Relaxed structures from a DFT study of the aqueous cleavage of the Ga-O bond of Ga(OH)2(H2O)-OZn(OH)(H2O)2 (a cluster model of an oxide of In, Ga, Zn or Sn, such as IGZO or ITO) by HCl; 3 further explicit waters, its parts already together

They can include metastable forms and fragments. Learned potentials proposed many of the starting structures.

The reactants' complex (1 Cl, 1 Ga, 16 H, 10 O and 1 Zn atoms, singlet), relaxed in B3LYP-D4 in a continuum of water:
29
pbc="F F F"
O -2.215 0.277 0.124
Zn -0.636 -1 0.744
O -1.116 -0.441 2.662
O 0.572 -2.608 1.477
O 0.91 0.134 0.162
Ga 0.757 1.65 -0.946
O -0.725 2.441 -0.116
O 2.204 2.788 -0.861
O 0.344 0.999 -2.641
Cl 2.869 -2.219 -0.563
O -0.77 2.178 2.58
O -1.232 -2.28 -0.762
O 0.503 -1.698 -2.65
H -1.82 1.186 -0.013
H -1.017 0.56 2.715
H -0.526 -0.806 3.34
H 1.376 -2.634 0.894
H 0.911 -2.465 2.375
H -1.021 3.268 -0.524
H 2.921 2.499 -1.444
H 1.313 -1.89 -2.128
H 0.82 1.464 -3.345
H 1.65 -0.46 -0.094
H -1.503 2.705 2.931
H -0.754 2.364 1.603
H -1.105 -3.215 -0.536
H -0.614 -2.102 -1.544
H 0.469 -0.703 -2.699
H -2.564 0.009 -0.741

The products' complex (1 Cl, 1 Ga, 16 H, 10 O and 1 Zn atoms, singlet), relaxed in B3LYP-D4 in a continuum of water:
29
pbc="F F F"
O -1.449 0.29 0.471
Zn 0.009 -0.796 1.387
O -0.764 -2.663 1.423
O 1.492 -0.766 -0.003
O 0.642 -0.036 3.016
Ga 1.346 2.773 0.669
O 2.69 1.543 0.245
O 0.817 2.66 2.426
O -1.97 -0.96 -1.903
Cl 1.989 4.872 0.252
O -0.015 2.299 -0.541
O -1.408 -3.457 -0.99
O 0.38 0.29 -2.289
H -1.793 -0.173 -0.333
H -1.013 -3.027 0.514
H -0.188 -3.325 1.838
H 2.043 0.069 0.148
H 1.116 -0.605 -0.902
H 3.418 1.574 0.884
H 0.734 1.706 2.683
H -1.155 -0.52 -2.256
H -2.694 -0.723 -2.501
H -0.996 1.11 0.112
H 0.027 -0.208 3.743
H -0.552 3.055 -0.823
H -1.68 -2.602 -1.409
H -2.196 -4.021 -1.018
H 0.281 1.13 -1.764
H 0.891 0.513 -3.081

An intermediate (1 Cl, 1 Ga, 16 H, 10 O and 1 Zn atoms, singlet), relaxed in B3LYP-D4 in a continuum of water:
29
pbc="F F F"
O -0.382 -2.984 1.03
Zn 0.414 -1.476 0.18
O 2.395 -1.575 -0.346
O -0.557 -0.979 -1.54
O 0.526 0.287 1.129
Ga 1.319 1.789 0.334
O 2.586 1.002 -0.79
O 0.075 2.719 -0.673
O -2.106 1.092 -0.84
Cl 2.266 3.072 1.88
O 1.337 0.177 -3.069
O -2.521 -2.106 2.287
O -2.085 0.513 1.894
H 0.223 -3.386 1.67
H 2.654 -0.629 -0.562
H 2.581 -2.101 -1.14
H 0.094 -0.568 -2.175
H -1.2 -0.241 -1.323
H 3.418 1.492 -0.866
H -0.135 3.588 -0.301
H -1.364 1.752 -0.827
H -2.255 0.907 0.113
H -1.716 -2.487 1.81
H 1.847 0.572 -2.318
H 1.011 0.931 -3.584
H -3.291 -2.452 1.811
H -2.325 -0.434 2.092
H -2.438 1.046 2.621
H -0.37 0.479 1.501
